Relaxed structures from a DFT study of Ga on In's site in In2O3 (Ia-3)

They can include metastable forms and reference structures, such as a clean host or a free molecule. Learned potentials proposed many of the starting structures, and made any amorphous part.

A periodic cell (GaIn63O96, charge +1, net moment 1 μB), relaxed in HSE06:
160
Lattice="0 -10.157 -10.157 0 -10.157 10.157 -10.157 0 10.157" pbc="T T T"
In -2.178 -10.174 -7.655
In 0 -7.637 -7.31
O -0.982 -11.586 -6.453
O -1.406 -8.82 -6.09
In -2.548 -12.354 -5.084
In -0.005 -10.169 -5.093
O -1.421 -13.891 -4.111
O -3.654 -8.816 -4.119
O -4.106 -11.575 -3.739
O -1.345 -11.128 -3.677
O -0.967 -6.509 -3.743
In -0.001 -12.7 -2.887
In -2.191 -15.242 -2.542
In -2.879 -10.153 -2.549
In -2.196 -5.083 -2.548
In -0.017 -17.789 -2.162
In -5.059 -12.71 -2.215
O -3.727 -14.269 -1.42
O -6.437 -11.136 -1.433
O -1.338 -9.188 -1.428
O -4.1 -8.739 -1.351
O -0.969 -13.825 -1.346
O -0.957 -3.655 -1.345
O -1.426 -16.604 -0.965
O -3.67 -11.505 -0.973
O -1.414 -6.42 -0.978
In -7.584 -12.382 -0.071
In 0 -15.233 0.001
In -2.536 -13.039 0.002
In -5.071 -10.154 -0.017
In -2.53 -7.962 -0.005
In -0.001 -5.073 -0.01
In -2.534 -2.865 -0.015
O -1.337 -1.296 0.873
O -3.65 -16.585 0.976
O -1.419 -11.498 0.973
O -6.474 -8.812 0.96
O -3.65 -6.42 0.963
O -0.897 -18.972 1.273
O -4.121 -13.803 1.338
O -6.141 -11.587 1.333
O -0.959 -8.726 1.343
O -4.101 -3.65 1.339
O -1.348 -14.262 1.42
O -3.733 -9.196 1.416
O -6.425 -6.055 1.421
O -1.353 -4.099 1.404
O -8.955 -10.885 1.456
In -5.059 -7.602 2.184
In -0.056 -2.559 2.186
In -2.882 -15.235 2.541
In -2.184 -10.155 2.542
In -2.887 -5.076 2.537
In -7.179 -10.118 2.556
In -5.08 -12.704 2.885
In -5.085 -2.539 2.884
O -1.338 -16.218 3.645
O -3.735 -11.131 3.648
O -8.816 -9.254 3.584
O -3.732 -0.971 3.646
O -4.108 -16.654 3.734
O -6.424 -14.258 3.662
O -9.193 -13.809 3.721
O -0.959 -11.575 3.748
O -6.031 -8.716 3.746
O -4.099 -6.5 3.732
O -1.341 -6.041 3.655
O -6.425 -4.106 3.663
O -3.656 -13.894 4.106
O -6.482 -11.495 4.105
O -1.414 -8.812 4.112
O -8.739 -6.46 4.099
O -3.659 -3.736 4.103
In -2.534 -17.439 5.064
In -5.075 -15.236 5.084
In -7.616 -13.041 5.08
In -2.531 -12.361 5.079
In -5.054 -10.162 5.095
In -7.606 -7.962 5.082
In -2.533 -7.273 5.08
In -10.156 -5.086 5.078
In -5.075 -5.081 5.072
In 0.001 -5.082 5.083
In -7.622 -2.879 5.1
O -8.739 -11.502 6.036
O -6.492 -6.428 6.046
O -6.498 -16.576 6.051
O -1.413 -13.893 6.057
O -3.639 -8.821 6.062
O -6.052 -13.815 6.423
O -4.094 -11.588 6.427
O -9.18 -8.741 6.388
O -0.969 -6.509 6.432
O -6.044 -3.664 6.419
O -6.432 -19.34 6.522
O -3.73 -16.213 6.495
O -8.813 -14.268 6.498
O -1.337 -11.131 6.514
O -6.415 -9.191 6.496
O -3.733 -6.051 6.496
O -8.815 -4.104 6.514
In -5.076 -17.772 7.272
In -0.006 -12.682 7.311
In -5.063 -7.623 7.276
In -7.277 -15.243 7.622
In -7.96 -10.162 7.611
In -2.875 -10.175 7.637
In -7.267 -5.096 7.603
In -5.083 -12.701 7.963
In -10.152 -7.62 7.952
O -8.815 -16.227 8.741
O -3.726 -14.263 8.734
O -6.424 -11.126 8.737
O -8.808 -6.041 8.742
O -6.059 -16.669 8.82
O -9.188 -11.576 8.806
O -1.307 -9.277 8.802
O -4.084 -8.741 8.815
O -6.042 -6.508 8.811
O -9.262 -1.327 9.003
O -6.501 -13.895 9.187
O -3.673 -11.503 9.195
O -8.734 -8.805 9.172
O -6.488 -3.753 9.165
O -8.838 -19.012 9.293
Ga -0.093 -10.101 10.113
In -7.638 -17.443 10.169
In -5.079 -15.235 10.153
In -7.619 -12.351 10.159
In -10.153 -10.156 10.154
In -5.085 -10.153 10.16
In -2.529 -7.982 10.168
In -7.615 -7.267 10.156
In -5.063 -5.093 10.152
O -8.738 -13.888 11.133
O -6.496 -8.804 11.133
O -8.745 -3.626 11.137
O -9.193 -16.646 11.505
O -6.053 -11.57 11.508
O -9.185 -6.452 11.504
O -8.814 -11.121 11.577
O -3.719 -9.185 11.579
O -6.426 -6.035 11.574
In -10.154 -12.695 12.357
In -5.08 -7.615 12.358
In -7.959 -15.235 12.701
In -7.277 -10.155 12.704
In -7.959 -5.066 12.706
In -10.153 -7.611 13.046
O -8.814 -9.19 13.841
O -9.184 -13.82 13.905
O -6.052 -8.737 13.897
O -6.515 -11.5 14.281
O -8.734 -6.424 14.267
In -5.084 -10.155 15.237
In -7.617 -7.962 15.25
In -10.155 -10.155 15.259
O -8.737 -11.503 16.308
O -9.19 -8.734 16.618
In -7.989 -10.113 17.838

A periodic cell (GaIn63O96), relaxed in HSE06:
160
Lattice="0 -10.157 -10.157 0 -10.157 10.157 -10.157 0 10.157" pbc="T T T"
In -2.155 -10.178 -7.656
O -0.964 -11.58 -6.45
O -1.419 -8.815 -6.077
In -2.54 -12.35 -5.089
In -0.002 -10.156 -5.083
In -0.001 -5.078 -5.078
O -1.422 -13.891 -4.111
O -3.658 -8.814 -4.112
O -4.112 -11.577 -3.735
O -1.349 -11.127 -3.671
O -0.972 -6.502 -3.738
In -0.003 -12.699 -2.887
In -2.195 -15.245 -2.539
In -2.888 -10.158 -2.542
In -2.197 -5.08 -2.543
In -0.022 -17.812 -2.154
In -5.09 -12.695 -2.193
In 0 -7.617 -2.193
O -3.736 -14.267 -1.421
O -6.451 -11.119 -1.423
O -1.346 -9.19 -1.422
O -0.966 -3.667 -1.35
O -0.972 -13.828 -1.347
O -4.11 -8.74 -1.346
O -1.424 -16.606 -0.963
O -3.672 -11.504 -0.971
O -1.419 -6.424 -0.969
In -0.001 -15.239 -0.001
In -2.543 -13.043 -0.002
In -7.657 -12.311 -0.021
In -5.084 -10.157 0.001
In -0.001 -10.156 0
In -2.541 -7.963 0
In -5.08 -5.078 0
In -0.001 -5.073 0.001
In -2.519 -2.864 -0.01
Ga -0.001 0.001 0
O -1.336 -1.292 0.869
O -3.647 -16.593 0.97
O -1.423 -11.502 0.966
O -6.49 -8.806 0.966
O -3.656 -6.419 0.971
O -0.87 -18.979 1.293
O -4.113 -13.814 1.343
O -6.078 -11.574 1.341
O -8.865 -11.025 1.335
O -0.967 -8.734 1.346
O -4.1 -3.647 1.339
O -1.347 -14.265 1.416
O -3.733 -9.187 1.418
O -6.427 -6.049 1.421
O -1.342 -4.079 1.418
In -0.002 -12.696 2.193
In -5.077 -7.613 2.196
In -2.884 -15.238 2.537
In -2.194 -10.156 2.54
In -7.293 -10.146 2.518
In -2.88 -5.068 2.536
In -5.089 -12.692 2.879
In -10.147 -7.638 2.865
In 0.001 -7.614 2.887
In -5.077 -2.536 2.884
O -1.34 -16.214 3.648
O -3.722 -0.969 3.646
O -4.108 -16.655 3.735
O -6.423 -14.264 3.658
O -9.188 -13.802 3.721
O -0.97 -11.574 3.732
O -3.739 -11.127 3.655
O -8.807 -9.191 3.669
O -6.05 -8.735 3.731
O -4.104 -6.496 3.734
O -1.344 -6.044 3.657
O -6.424 -4.102 3.661
O -3.661 -13.89 4.103
O -6.51 -11.495 4.099
O -1.417 -8.81 4.109
O -8.737 -6.426 4.108
O -3.659 -3.734 4.108
In -2.536 -17.435 5.069
In -5.078 -15.234 5.08
In -7.621 -13.04 5.076
In -2.545 -12.352 5.077
In -5.079 -10.156 5.079
In 0 -10.157 5.083
In -7.614 -7.961 5.081
In -2.538 -7.273 5.082
In -5.081 -5.079 5.078
In -0.001 -5.078 5.079
In -7.623 -2.878 5.088
In -5.079 0.001 5.079
O -6.5 -16.578 6.05
O -1.422 -13.887 6.05
O -8.742 -11.502 6.049
O -3.649 -8.818 6.058
O -6.498 -6.422 6.054
O -6.055 -13.817 6.423
O -4.109 -11.577 6.426
O -9.189 -8.738 6.425
O -0.971 -6.511 6.436
O -6.051 -3.657 6.422
O -6.437 -19.343 6.511
O -3.735 -16.21 6.497
O -8.815 -14.269 6.5
O -1.352 -11.122 6.489
O -6.42 -9.186 6.503
O -3.736 -6.049 6.499
O -8.819 -4.098 6.51
In -5.082 -17.776 7.274
In -0.012 -12.674 7.292
In -5.07 -7.621 7.279
In -7.279 -15.244 7.622
In -7.965 -10.157 7.618
In -2.866 -10.167 7.639
In -7.275 -5.075 7.62
In -5.082 -12.7 7.962
O -8.817 -16.233 8.74
O -3.732 -14.264 8.736
O -6.426 -11.125 8.739
O -8.812 -6.048 8.741
O -6.059 -16.665 8.818
O -9.192 -11.579 8.812
O -1.294 -9.287 8.823
O -4.081 -8.739 8.816
O -6.046 -6.499 8.814
O -9.289 -1.334 8.865
O -6.503 -13.894 9.186
O -3.669 -11.507 9.192
O -8.736 -8.811 9.191
O -6.512 -3.72 9.187
O -8.823 -19.021 9.288
In -7.64 -17.448 10.168
In -7.618 -12.349 10.158
In -5.075 -10.155 10.157
In -2.502 -8.002 10.179
In -7.616 -7.269 10.159
In -5.079 -5.078 10.157
O -8.74 -13.888 11.126
O -6.486 -8.809 11.128
O -8.735 -3.707 11.12
O -9.193 -16.645 11.508
O -6.049 -11.572 11.503
O -9.187 -6.485 11.505
O -8.813 -11.122 11.579
O -3.708 -9.194 11.581
O -6.423 -6.045 11.578
In -10.137 -2.5 12.312
In -5.069 -7.617 12.351
In -7.962 -15.233 12.701
In -7.271 -10.154 12.7
In -7.964 -5.067 12.696
O -8.81 -9.186 13.829
O -9.187 -13.811 13.895
O -6.047 -8.735 13.892
O -6.501 -11.499 14.269
O -8.737 -6.422 14.268
In -7.619 -7.963 15.246
O -8.74 -11.498 16.235
O -9.195 -8.733 16.607
In -8.004 -10.135 17.813
